Relaxed point defects in Mg3ZnO4 (Pm-3m)

Each is one defect in a periodic cell, named by the atoms that it adds and removes. Nearby atoms may have rearranged, and its site needn't be the most stable one. Unless it was free, the lattice is the bulk crystal's, which may come from another functional.

Sb in place of one Zn atom (Mg36O48SbZn11, charge +3), relaxed in r2SCAN:
96
Lattice="4.2227 8.4454 4.2227 4.2227 4.2227 -8.4454 -4.2227 8.4454 -4.2227" pbc="T T T"
O -0.001 12.665 -10.686
O 2.134 16.888 -8.453
Mg 2.046 6.4 -8.447
O 2.127 8.447 -8.449
O -0.005 10.568 -8.447
Mg 2.109 10.565 -8.434
Zn -0.005 12.667 -8.356
O 2.079 12.664 -8.449
Mg 2.108 14.769 -8.437
O 2.125 6.32 -6.35
O 4.228 8.447 -6.359
O 4.224 16.888 -6.352
Mg 4.224 6.4 -6.271
O -0.002 8.441 -6.322
Mg 2.118 8.457 -6.335
O -2.127 10.543 -6.321
Mg 0.008 10.558 -6.327
O 2.109 10.558 -6.333
Mg 4.212 10.566 -6.333
O -0.012 12.664 -6.303
Mg 2.103 12.667 -6.327
O 4.224 12.671 -6.304
O 2.108 14.775 -6.334
Mg 4.209 14.769 -6.334
Mg 2.109 16.877 -6.343
Mg 4.222 18.935 -6.271
O 2.124 4.219 -4.225
O -0.001 6.345 -4.229
Mg 2.12 6.335 -4.215
O 4.225 6.305 -4.233
O -2.238 8.442 -4.224
Zn 0.091 8.444 -4.228
O 2.144 8.441 -4.235
Zn 4.221 8.445 -4.223
O -0.01 10.527 -4.221
Mg 6.269 10.489 -4.227
Mg -2.048 10.622 -4.222
Mg 2.111 10.556 -4.224
O 4.231 10.584 -4.227
Zn 0 12.667 -4.225
O 2.077 12.67 -4.213
Zn 4.13 12.668 -4.22
O 6.458 12.67 -4.224
O -0.004 14.807 -4.215
Mg 2.102 14.777 -4.233
O 4.222 14.767 -4.219
O 2.097 16.893 -4.223
Zn 4.221 16.89 -4.223
Mg -0.001 2.176 -2.177
Mg -0.003 14.712 -2.177
Mg 2.175 16.89 -2.177
O -0.003 4.223 -2.096
Mg 2.111 4.234 -2.105
O -2.125 6.344 -2.126
Mg 0.012 6.342 -2.114
O 2.113 6.336 -2.114
Mg 4.222 6.333 -2.113
O -0.002 8.441 -2.144
Mg 2.119 8.444 -2.121
O 4.233 8.448 -2.145
O -2.125 10.54 -2.126
Mg 0.009 10.546 -2.116
O 2.112 10.553 -2.115
Mg 4.213 10.554 -2.121
O 6.348 10.568 -2.127
O -0.007 12.665 -2.089
Mg 2.103 12.655 -2.114
O 4.223 12.67 -2.126
O 2.096 14.791 -2.098
Mg 4.222 14.778 -2.113
Mg -2.046 8.444 -2.046
Mg 6.269 12.667 -2.048
Zn 4.226 8.445 -0.092
O -0.001 1.985 -0.001
O 2.086 4.223 0.005
Zn -0.003 4.321 -0.003
Mg 2.113 6.343 -0.011
O -0.001 6.376 -0.002
Zn -0.001 8.445 -0.001
O 2.141 8.448 0
O -0.001 10.514 -0.001
Mg 2.112 10.546 -0.014
O 4.227 10.544 -0.001
Mg 6.333 10.556 -0.002
Zn 0.001 12.568 0
O 2.094 12.665 0.001
Zn 4.223 12.668 -0.002
Mg 2.175 14.712 -0.002
O -0.001 14.905 -0.001
Mg 2.044 8.445 2.043
Mg 2.11 4.221 2.11
O 2.123 6.348 2.123
O 2.123 10.545 2.123
Mg 2.11 12.667 2.11
O 4.222 8.446 2.236
Sb 4.222 8.445 4.219

Sb in place of one Zn atom (Mg78O104SbZn25, charge +1), relaxed in r2SCAN:
208
Lattice="12.6681 4.2227 0 0 12.6681 -4.2227 4.2227 0 12.6681" pbc="T T T"
Mg 0 6.334 -2.112
Mg 2.119 8.432 -2.108
O 4.222 8.446 -2.112
Mg 6.334 8.445 -2.112
O 2.106 10.562 -2.118
Mg 4.237 10.55 -2.107
O 6.338 10.556 -2.111
Mg 8.444 10.555 -2.11
O 10.556 10.557 -2.111
Mg 2.173 12.668 -2.051
O 4.236 12.669 -2.102
Mg 6.341 12.666 -2.103
O 8.447 12.669 -2.109
Mg 10.552 12.655 -2.105
O 12.669 12.656 -2.102
Mg 12.668 14.718 -2.05
Mg 8.433 14.775 -2.104
O 10.562 14.785 -2.117
Sb 0 0 -0.001
O 4.235 2.121 -0.001
Mg 6.334 2.111 0
Mg 2.173 2.172 0
O 2.121 4.235 -0.001
Zn 4.234 4.24 -0.005
O 6.33 4.226 -0.001
Zn 8.387 4.224 0
O 10.462 4.223 0
Mg 2.12 6.341 0.001
O 4.225 6.338 -0.002
Mg 6.328 6.344 -0.001
O 8.432 6.345 0
Mg 10.494 6.396 0.001
O 12.668 6.429 0
O 2.114 8.447 -0.001
Zn 4.226 8.446 -0.001
O 6.332 8.45 -0.001
Zn 8.431 8.463 0.001
O 10.547 8.459 0.001
Zn 12.668 8.504 0.001
Mg 2.118 10.551 0.013
O 4.223 10.558 -0.002
Mg 6.335 10.557 0.001
O 8.444 10.561 0
Mg 10.549 10.564 0.003
O 12.669 10.561 0.003
O 2.122 12.669 0.012
Zn 4.24 12.672 0.011
O 6.338 12.669 0.002
Zn 8.447 12.669 0.003
O 10.558 12.669 0
Zn 12.673 12.656 0.017
O 8.447 14.779 -0.001
Mg 10.551 14.774 0.014
O 12.669 14.769 0.013
O 2.106 2.106 2.106
Mg 4.236 2.118 2.116
O 6.334 2.112 2.112
Mg 2.116 4.237 2.117
O 4.221 4.223 2.11
Mg 6.327 4.226 2.118
O 8.432 4.224 2.12
O 2.112 6.338 2.111
Mg 4.224 6.335 2.11
O 6.331 6.335 2.111
Mg 8.431 6.341 2.118
O 10.562 6.329 2.106
Mg 2.113 8.443 2.112
O 4.223 8.444 2.106
Mg 6.333 8.446 2.11
O 8.445 8.446 2.112
Mg 10.55 8.459 2.118
O 12.668 8.458 2.122
Mg 4.226 10.549 2.104
O 2.112 10.556 2.111
O 6.336 10.557 2.108
Mg 8.446 10.557 2.111
O 10.557 10.559 2.113
Mg 12.669 10.562 2.122
O 4.226 12.668 2.107
Mg 6.345 12.668 2.105
O 8.45 12.668 2.108
Mg 10.558 12.667 2.112
O 12.669 12.666 2.115
O 10.557 14.778 2.115
Mg 12.667 14.771 2.118
Mg 10.495 4.223 2.174
O 12.667 4.223 2.207
Mg 12.667 6.396 2.173
Mg 2.116 2.118 4.235
O 4.222 2.114 4.221
Mg 6.335 2.112 4.224
O 2.112 4.222 4.221
Zn 4.222 4.225 4.221
O 6.329 4.222 4.224
Zn 8.428 4.224 4.237
O 10.545 4.223 4.236
Mg 2.111 6.334 4.222
O 4.222 6.331 4.218
Mg 6.333 6.333 4.221
O 8.445 6.335 4.222
Mg 10.55 6.34 4.236
O 12.667 6.343 4.236
Zn 4.224 8.431 4.205
O 6.335 8.445 4.222
Zn 8.446 8.445 4.222
O 10.556 8.445 4.223
Zn 12.667 8.459 4.24
O 4.224 10.547 4.209
Mg 6.341 10.55 4.208
O 8.446 10.555 4.222
Mg 10.558 10.557 4.223
O 12.669 10.559 4.227
Zn 4.224 12.668 4.164
O 6.345 12.667 4.209
Zn 8.463 12.666 4.208
O 10.562 12.668 4.221
Zn 12.669 12.665 4.224
O 14.779 12.668 4.224
Mg 10.556 14.778 4.221
O 12.669 14.777 4.224
Mg 14.775 14.772 4.209
Zn 12.667 4.223 4.281
O 4.223 12.668 6.24
Mg 2.111 0 6.334
Mg 4.224 2.119 6.327
O 6.334 2.112 6.33
Mg 8.445 2.111 6.334
O 4.222 4.225 6.33
Mg 6.333 4.223 6.332
O 8.441 4.222 6.337
Mg 10.546 4.222 6.339
O 12.665 4.222 6.338
Mg 4.222 6.328 6.323
O 6.334 6.331 6.332
Mg 8.444 6.333 6.334
O 10.555 6.333 6.337
Mg 12.665 6.341 6.341
O 14.779 6.334 6.334
O 4.223 8.432 6.322
Mg 6.341 8.431 6.327
O 8.446 8.445 6.333
Mg 10.557 8.444 6.335
O 12.668 8.446 6.339
Mg 14.778 8.447 6.333
Mg 4.224 10.493 6.272
Mg 8.46 10.549 6.327
O 6.33 10.561 6.338
O 10.56 10.555 6.334
Mg 12.667 10.555 6.335
O 14.779 10.552 6.334
Mg 6.397 12.667 6.271
O 8.459 12.667 6.324
Mg 10.564 12.665 6.326
O 12.67 12.668 6.335
Mg 14.775 12.653 6.328
O 10.557 14.778 6.333
Mg 12.655 14.772 6.329
O 14.785 14.784 6.339
O 4.222 2.121 8.432
Mg 6.34 2.116 8.431
O 8.444 2.111 8.445
Zn 4.218 4.234 8.427
O 6.333 4.221 8.445
Zn 8.444 4.221 8.442
O 10.553 4.221 8.443
Zn 12.65 4.218 8.434
O 14.769 4.221 8.433
O 4.222 6.33 8.442
Mg 6.342 6.327 8.442
O 8.447 6.329 8.445
Mg 10.556 6.333 8.444
O 12.668 6.332 8.447
Mg 14.773 6.339 8.432
Zn 4.223 8.387 8.444
O 6.344 8.432 8.444
Zn 8.46 8.428 8.444
O 10.559 8.441 8.446
Zn 12.665 8.444 8.446
O 14.777 8.444 8.446
O 4.223 10.461 8.444
Mg 6.397 10.494 8.444
O 8.459 10.545 8.444
Mg 10.563 10.546 8.446
Mg 14.771 10.55 8.444
O 12.666 10.552 8.446
O 6.43 12.668 8.443
Zn 8.504 12.667 8.445
O 10.561 12.664 8.446
Zn 12.657 12.65 8.45
O 14.769 12.655 8.446
Mg 14.719 14.717 8.445
O 12.656 14.769 8.446
Mg 8.458 2.115 10.549
Mg 4.223 2.172 10.495
O 4.222 4.235 10.546
Mg 6.339 4.235 10.55
Mg 10.55 4.224 10.548
O 12.655 4.222 10.547
Mg 14.718 4.223 10.495
O 6.329 2.106 10.562
O 8.444 4.221 10.554
O 6.335 6.333 10.556
Mg 8.447 6.335 10.555
O 10.553 6.334 10.556
Mg 12.654 6.34 10.552
O 14.785 6.329 10.562
O 12.668 8.444 10.556
Mg 14.772 8.458 10.552

Sb in place of one Zn atom (Mg78O104SbZn25, charge +2, atomic moments summing to 0.9 μB), relaxed in r2SCAN:
208
Lattice="12.6681 4.2227 0 0 12.6681 -4.2227 4.2227 0 12.6681" pbc="T T T"
Mg 0 6.334 -2.111
Mg 2.119 8.433 -2.106
O 4.219 8.449 -2.117
Mg 6.334 8.446 -2.111
Mg 4.239 10.55 -2.107
O 2.101 10.568 -2.123
O 6.338 10.558 -2.112
Mg 8.446 10.555 -2.11
O 10.56 10.557 -2.11
O 4.228 12.669 -2.123
Mg 6.345 12.667 -2.106
O 8.453 12.672 -2.115
Mg 10.552 12.656 -2.103
O 12.669 12.667 -2.121
Mg 8.433 14.774 -2.103
O 10.568 14.791 -2.122
Mg 2.179 12.668 -2.046
Mg 12.668 14.714 -2.044
Sb 0 0 0.001
O 4.224 2.102 -0.001
Mg 6.334 2.111 0
Mg 2.177 2.179 0
O 2.1 4.228 -0.001
Zn 4.23 4.242 -0.004
O 6.319 4.223 0
Zn 8.375 4.224 0.001
O 10.569 4.223 0.002
Mg 2.116 6.346 0.002
O 4.218 6.339 -0.002
Mg 6.323 6.344 -0.001
O 8.44 6.326 0.001
O 12.667 6.322 0.001
Mg 10.487 6.403 0.001
Zn 4.225 8.448 -0.002
O 6.332 8.448 -0.002
O 2.108 8.453 -0.004
Zn 8.429 8.465 0.001
O 10.566 8.451 0.001
Zn 12.667 8.515 0.001
Mg 2.12 10.552 0.013
O 4.221 10.563 -0.007
Mg 6.337 10.558 -0.001
O 8.448 10.561 -0.001
Mg 10.551 10.568 0.003
O 12.668 10.572 0.001
O 2.102 12.669 0.001
Zn 4.242 12.672 0.007
O 6.339 12.67 -0.005
Zn 8.448 12.67 0.002
O 10.563 12.675 -0.001
Zn 12.672 12.661 0.02
O 8.449 14.785 -0.004
Mg 10.55 14.775 0.016
O 12.669 14.791 0.005
O 2.1 2.101 2.1
Mg 4.236 2.12 2.116
O 6.334 2.112 2.108
Mg 2.116 4.239 2.119
O 4.216 4.221 2.105
Mg 6.324 4.226 2.117
O 8.44 4.224 2.102
O 12.667 4.224 2.099
O 2.11 6.338 2.111
Mg 4.222 6.337 2.11
O 6.331 6.335 2.109
Mg 8.43 6.343 2.119
O 10.566 6.325 2.102
Mg 2.112 8.446 2.113
O 4.221 8.448 2.107
Mg 6.332 8.447 2.109
O 8.447 8.444 2.108
Mg 10.549 8.461 2.12
O 12.667 8.451 2.104
O 2.112 10.56 2.112
Mg 4.226 10.551 2.101
O 6.335 10.559 2.108
Mg 8.447 10.559 2.109
O 10.559 10.56 2.113
Mg 12.669 10.568 2.121
O 4.223 12.668 2.096
Mg 6.344 12.669 2.1
O 8.448 12.67 2.109
Mg 10.558 12.669 2.115
O 12.67 12.673 2.116
O 10.558 14.781 2.115
Mg 12.667 14.774 2.123
Mg 10.488 4.224 2.181
Mg 12.667 6.404 2.18
Mg 2.116 2.119 4.235
O 4.219 2.108 4.215
Mg 6.336 2.112 4.222
O 2.105 4.219 4.219
Zn 4.221 4.225 4.221
O 6.33 4.221 4.22
Zn 8.426 4.224 4.239
O 10.564 4.224 4.228
Mg 2.111 6.334 4.223
O 4.221 6.332 4.221
Mg 6.331 6.332 4.221
O 8.447 6.331 4.221
Mg 10.548 6.342 4.239
O 12.667 6.325 4.228
Zn 4.224 8.429 4.203
O 6.331 8.447 4.224
Zn 8.446 8.445 4.223
O 10.56 8.444 4.221
Zn 12.667 8.462 4.242
Mg 6.343 10.549 4.207
O 4.224 10.566 4.218
O 8.444 10.56 4.224
Mg 10.56 10.559 4.225
O 12.67 10.559 4.225
Zn 4.224 12.667 4.153
O 6.326 12.667 4.217
Zn 8.465 12.667 4.207
O 10.561 12.67 4.226
Zn 12.67 12.666 4.225
O 14.785 12.672 4.227
Mg 10.555 14.778 4.223
O 12.672 14.783 4.23
Mg 14.774 14.772 4.21
Zn 12.667 4.224 4.293
Mg 2.111 0 6.334
Mg 4.224 2.116 6.323
O 6.333 2.11 6.33
Mg 8.446 2.111 6.334
O 4.221 4.218 6.329
Mg 6.333 4.221 6.331
O 8.443 4.221 6.336
Mg 10.547 4.222 6.345
O 12.667 4.223 6.35
Mg 4.222 6.323 6.324
O 6.332 6.331 6.333
Mg 8.444 6.331 6.336
O 10.556 6.332 6.337
Mg 12.665 6.34 6.345
O 14.779 6.331 6.334
O 4.224 8.44 6.342
Mg 6.342 8.43 6.326
O 8.444 8.447 6.338
Mg 10.559 8.444 6.337
O 12.67 8.443 6.338
Mg 14.778 8.445 6.333
Mg 4.224 10.487 6.265
Mg 8.461 10.548 6.326
O 6.325 10.566 6.344
O 10.56 10.556 6.336
Mg 12.669 10.554 6.335
O 14.781 10.553 6.335
O 4.223 12.667 6.347
Mg 6.403 12.667 6.264
O 8.451 12.667 6.343
Mg 10.568 12.665 6.328
O 12.675 12.67 6.34
Mg 14.775 12.652 6.327
O 10.557 14.779 6.337
Mg 12.655 14.771 6.329
O 14.791 14.79 6.345
O 4.222 2.1 8.44
Mg 6.341 2.116 8.429
O 8.442 2.105 8.449
Zn 4.219 4.23 8.426
O 6.328 4.216 8.447
Zn 8.443 4.221 8.443
Zn 12.648 4.219 8.438
O 14.789 4.222 8.444
O 4.223 6.319 8.445
Mg 6.34 6.324 8.442
O 8.443 6.33 8.447
Mg 10.554 6.333 8.447
Mg 14.771 6.339 8.433
Zn 4.224 8.375 8.444
O 6.325 8.44 8.444
Zn 8.462 8.426 8.444
O 10.559 8.443 8.447
Zn 12.666 8.443 8.447
O 14.783 8.438 8.449
Mg 6.404 10.488 8.444
Mg 10.568 10.547 8.446
Mg 14.774 10.545 8.444
O 4.224 10.569 8.445
O 8.451 10.564 8.444
O 12.673 10.552 8.447
Zn 12.661 12.648 8.449
O 6.322 12.668 8.444
Zn 8.515 12.667 8.444
O 10.572 12.667 8.446
O 14.791 12.663 8.446
Mg 14.714 14.712 8.445
O 12.667 14.789 8.446
O 10.552 4.221 8.45
O 12.67 6.328 8.452
Mg 8.458 2.116 10.549
Mg 4.223 2.177 10.489
Mg 6.339 4.235 10.548
Mg 14.712 4.223 10.491
O 6.323 2.099 10.567
O 4.222 4.224 10.566
O 8.438 4.219 10.56
Mg 10.545 4.224 10.552
O 12.663 4.222 10.568
O 6.331 6.334 10.556
Mg 8.445 6.336 10.556
O 10.553 6.333 10.558
Mg 12.652 6.341 10.552
O 14.79 6.323 10.569
O 12.672 8.441 10.563
Mg 14.772 8.458 10.552

Sb in place of one Zn atom (Mg36O48SbZn11, charge +3), loosely relaxed in HSE06:
96
Lattice="4.2227 8.4454 4.2227 4.2227 4.2227 -8.4454 -4.2227 8.4454 -4.2227" pbc="T T T"
O -0.002 12.664 -10.698
O 2.08 12.663 -8.451
O 2.133 16.89 -8.454
Mg 2.047 6.399 -8.447
O 2.129 8.445 -8.449
O -0.005 10.568 -8.448
Mg 2.11 10.565 -8.435
Zn -0.002 12.665 -8.35
Mg 2.107 14.768 -8.438
O 2.125 6.32 -6.35
O 4.228 8.445 -6.358
O 4.224 16.89 -6.354
Mg 4.224 6.398 -6.272
O -0.003 8.441 -6.321
Mg 2.118 8.457 -6.334
O -2.127 10.543 -6.321
Mg 0.008 10.557 -6.326
O 2.109 10.559 -6.333
Mg 4.213 10.566 -6.332
O -0.011 12.664 -6.301
Mg 2.103 12.667 -6.328
O 4.226 12.671 -6.305
O 2.108 14.776 -6.334
Mg 4.21 14.77 -6.335
Mg 2.109 16.878 -6.343
Mg 4.222 18.935 -6.272
O 2.125 4.219 -4.226
O -0.002 6.345 -4.228
Mg 2.12 6.334 -4.215
O 4.225 6.303 -4.234
O -2.251 8.441 -4.224
Zn 0.096 8.443 -4.225
O 2.145 8.441 -4.234
Zn 4.221 8.444 -4.223
O -0.011 10.526 -4.221
Mg 6.269 10.491 -4.226
Mg -2.049 10.62 -4.223
Mg 2.11 10.556 -4.224
O 4.232 10.585 -4.227
Zn 0 12.667 -4.225
O 2.076 12.67 -4.214
Zn 4.125 12.669 -4.223
O 6.472 12.67 -4.223
O -0.004 14.808 -4.214
Mg 2.101 14.778 -4.233
O 4.223 14.767 -4.22
O 2.096 16.893 -4.222
Zn 4.221 16.89 -4.223
Mg -0.001 2.175 -2.176
Mg -0.003 14.714 -2.177
Mg 2.174 16.89 -2.176
O -0.003 4.222 -2.094
Mg 2.112 4.234 -2.105
O -2.126 6.345 -2.127
Mg 0.011 6.342 -2.114
O 2.112 6.336 -2.114
Mg 4.222 6.333 -2.113
O -0.005 8.44 -2.143
Mg 2.118 8.445 -2.12
O 4.232 8.448 -2.147
O -2.126 10.539 -2.127
Mg 0.008 10.545 -2.116
O 2.112 10.553 -2.115
Mg 4.213 10.555 -2.122
O 6.348 10.569 -2.127
O -0.008 12.667 -2.09
Mg 2.103 12.655 -2.114
O 4.224 12.67 -2.128
O 2.096 14.792 -2.098
Mg 4.222 14.778 -2.113
Mg -2.047 8.443 -2.048
Mg 6.269 12.667 -2.049
Zn 4.223 8.446 -0.098
O -0.001 1.973 -0.001
O 2.088 4.222 0.005
Zn 0.001 4.323 0.001
Mg 2.114 6.344 -0.01
O 0 6.375 -0.001
Zn -0.001 8.444 -0.001
O 2.14 8.448 0.003
O -0.002 10.514 -0.002
Mg 2.112 10.547 -0.013
O 4.226 10.544 0
Mg 6.333 10.556 -0.002
Zn -0.003 12.566 -0.003
O 2.092 12.667 0.001
Zn 4.222 12.667 -0.002
Mg 2.174 14.713 -0.002
O -0.001 14.917 -0.001
Mg 2.046 8.446 2.045
Mg 2.11 4.222 2.11
O 2.124 6.349 2.124
O 2.124 10.545 2.124
Mg 2.111 12.667 2.11
O 4.223 8.447 2.247
Sb 4.222 8.446 4.217

Sb in place of one Zn atom (Mg36O48SbZn11, charge +2, atomic moments summing to 0.9 μB), relaxed in HSE06:
96
Lattice="4.2227 8.4454 4.2227 4.2227 4.2227 -8.4454 -4.2227 8.4454 -4.2227" pbc="T T T"
O -0.004 12.665 -10.582
O 2.119 16.884 -8.451
O 2.116 8.449 -8.449
O -0.004 10.56 -8.443
Mg 2.112 10.56 -8.435
Zn -0.001 12.667 -8.385
O 2.1 12.665 -8.445
Mg 2.11 14.774 -8.437
O 2.121 6.325 -6.346
Mg 4.223 6.395 -6.274
O 0.003 8.442 -6.331
O 4.226 8.449 -6.344
Mg 2.113 8.457 -6.333
O -2.123 10.546 -6.325
Mg 0.009 10.558 -6.332
O 2.109 10.559 -6.334
Mg 4.212 10.56 -6.335
O -0.007 12.665 -6.318
Mg 2.107 12.668 -6.332
O 4.22 12.669 -6.324
O 2.109 14.778 -6.335
Mg 4.211 14.774 -6.337
Mg 2.107 16.88 -6.339
O 4.223 16.885 -6.342
Mg 4.222 18.939 -6.275
O 2.115 4.219 -4.221
O 0.003 6.337 -4.227
Mg 2.114 6.336 -4.214
O 4.223 6.322 -4.225
O -2.136 8.443 -4.227
Zn 0.062 8.444 -4.224
O 2.128 8.442 -4.23
Zn 4.216 8.444 -4.218
O -0.001 10.545 -4.223
Mg 6.272 10.493 -4.224
Mg -2.05 10.619 -4.223
Mg 2.111 10.556 -4.224
O 4.222 10.567 -4.226
Zn 0.005 12.667 -4.23
O 2.093 12.67 -4.219
Zn 4.16 12.667 -4.224
O 6.357 12.669 -4.222
O -0.003 14.79 -4.224
Mg 2.106 14.776 -4.234
O 4.218 14.775 -4.221
Mg 6.272 14.84 -4.224
O 2.106 16.892 -4.228
Zn 4.222 16.89 -4.224
Mg -0.001 2.173 -2.174
Mg -0.002 14.716 -2.175
Mg 2.172 16.889 -2.174
O -0.002 4.227 -2.107
Mg 2.113 4.232 -2.11
O -2.122 6.342 -2.123
Mg 0.01 6.338 -2.111
O 2.112 6.334 -2.114
Mg 4.222 6.333 -2.113
Mg -2.051 8.443 -2.051
O 0.001 8.443 -2.124
Mg 2.114 8.444 -2.116
O 4.227 8.447 -2.13
O -2.122 10.543 -2.123
Mg 0.009 10.552 -2.113
O 2.111 10.553 -2.114
Mg 4.212 10.553 -2.117
O 6.343 10.566 -2.123
O -0.005 12.662 -2.104
Mg 2.108 12.655 -2.116
O 4.218 12.67 -2.118
Mg 6.272 12.668 -2.052
O 2.1 14.787 -2.102
Mg 4.222 14.778 -2.113
Zn 4.221 8.445 -0.064
O -0.001 2.086 -0.002
O 2.102 4.227 0.002
Zn 0 4.286 0
Mg 2.111 6.338 -0.011
O -0.001 6.355 -0.001
Zn -0.001 8.444 -0.001
O 2.121 8.447 -0.004
O -0.001 10.534 -0.002
Mg 2.109 10.552 -0.013
O 4.225 10.552 -0.006
Mg 6.333 10.556 -0.001
Zn -0.002 12.603 -0.002
O 2.105 12.662 0
Zn 4.222 12.667 -0.002
Mg 2.171 14.717 -0.001
O -0.001 14.802 -0.001
Mg 2.048 8.445 2.048
Mg 2.111 4.221 2.11
O 2.121 6.345 2.121
O 4.224 8.447 2.135
O 2.121 10.547 2.12
Mg 2.111 12.667 2.11
Sb 4.222 8.443 4.223

Sb in place of one Zn atom (Mg36O48SbZn11, charge +1), relaxed in HSE06:
96
Lattice="4.2227 8.4454 4.2227 4.2227 4.2227 -8.4454 -4.2227 8.4454 -4.2227" pbc="T T T"
O -0.004 12.667 -10.471
Mg 2.055 6.39 -8.447
O 2.105 8.458 -8.449
O -0.004 10.549 -8.435
Mg 2.11 10.559 -8.437
Zn -0.001 12.666 -8.398
O 2.118 12.667 -8.438
Mg 2.109 14.777 -8.437
O 2.102 16.877 -8.448
Mg -2.056 8.445 -6.39
O 2.119 6.327 -6.342
Mg 4.222 6.391 -6.278
O 0.011 8.442 -6.342
Mg 2.112 8.454 -6.335
O 4.223 8.457 -6.328
O -2.118 10.551 -6.327
Mg 0.01 10.555 -6.334
O 2.111 10.557 -6.334
Mg 4.213 10.558 -6.334
O -0.002 12.665 -6.333
Mg 2.111 12.666 -6.336
O 4.213 12.668 -6.342
O 2.109 14.776 -6.335
Mg 4.212 14.777 -6.335
Mg 2.11 16.879 -6.337
O 4.223 16.878 -6.33
Mg 4.221 18.946 -6.28
O 2.104 4.219 -4.212
O 0.01 6.327 -4.227
Mg 2.112 6.332 -4.214
O 4.22 6.34 -4.213
O -2.025 8.445 -4.228
Zn 0.048 8.443 -4.224
O 2.113 8.442 -4.225
Zn 4.213 8.444 -4.215
O 4.211 10.549 -4.222
Mg 6.277 10.498 -4.225
Mg -2.055 10.612 -4.224
O 0.01 10.563 -4.226
Mg 2.111 10.556 -4.225
Zn 0.008 12.667 -4.233
O 2.108 12.67 -4.223
Zn 4.173 12.668 -4.224
O 6.249 12.668 -4.222
O 0.001 14.772 -4.234
Mg 2.109 14.78 -4.234
O 4.211 14.785 -4.221
O 2.116 16.893 -4.235
Zn 4.222 16.89 -4.224
Mg 0 2.167 -2.168
Mg -0.001 14.72 -2.169
O -0.003 4.234 -2.118
Mg 2.11 4.233 -2.111
O -2.119 6.341 -2.12
Mg 0.009 6.336 -2.113
O 2.112 6.336 -2.113
Mg 4.222 6.333 -2.113
Mg -2.057 8.445 -2.057
O 0.008 8.444 -2.106
Mg 2.11 8.445 -2.112
O 4.223 8.447 -2.116
O -2.119 10.547 -2.12
Mg 0.008 10.554 -2.115
O 2.11 10.554 -2.115
Mg 4.212 10.557 -2.114
O 6.339 10.56 -2.122
O -0.002 12.654 -2.121
Mg 2.109 12.657 -2.113
O 4.211 12.67 -2.107
Mg 6.278 12.666 -2.057
O 2.102 14.785 -2.106
Mg 4.222 14.778 -2.113
O 0 2.196 -0.001
O 2.118 4.234 0
Zn 0 4.273 -0.001
O -0.001 6.339 -0.001
Mg 2.112 6.334 -0.011
Zn -0.001 8.445 -0.002
O 2.103 8.444 -0.01
Zn 4.222 8.445 -0.05
O -0.001 10.55 -0.001
Mg 2.111 10.553 -0.012
O 4.225 10.562 -0.012
Mg 6.333 10.556 -0.001
Zn -0.002 12.616 -0.002
O 2.116 12.654 0.001
Zn 4.222 12.667 -0.001
O -0.003 14.691 -0.004
Mg 2.165 14.722 -0.002
O 4.223 8.445 2.026
Mg 2.11 4.221 2.11
O 2.117 6.341 2.116
Mg 2.055 8.444 2.054
O 2.117 10.548 2.116
Mg 2.11 12.667 2.11
Sb 4.223 8.445 4.22
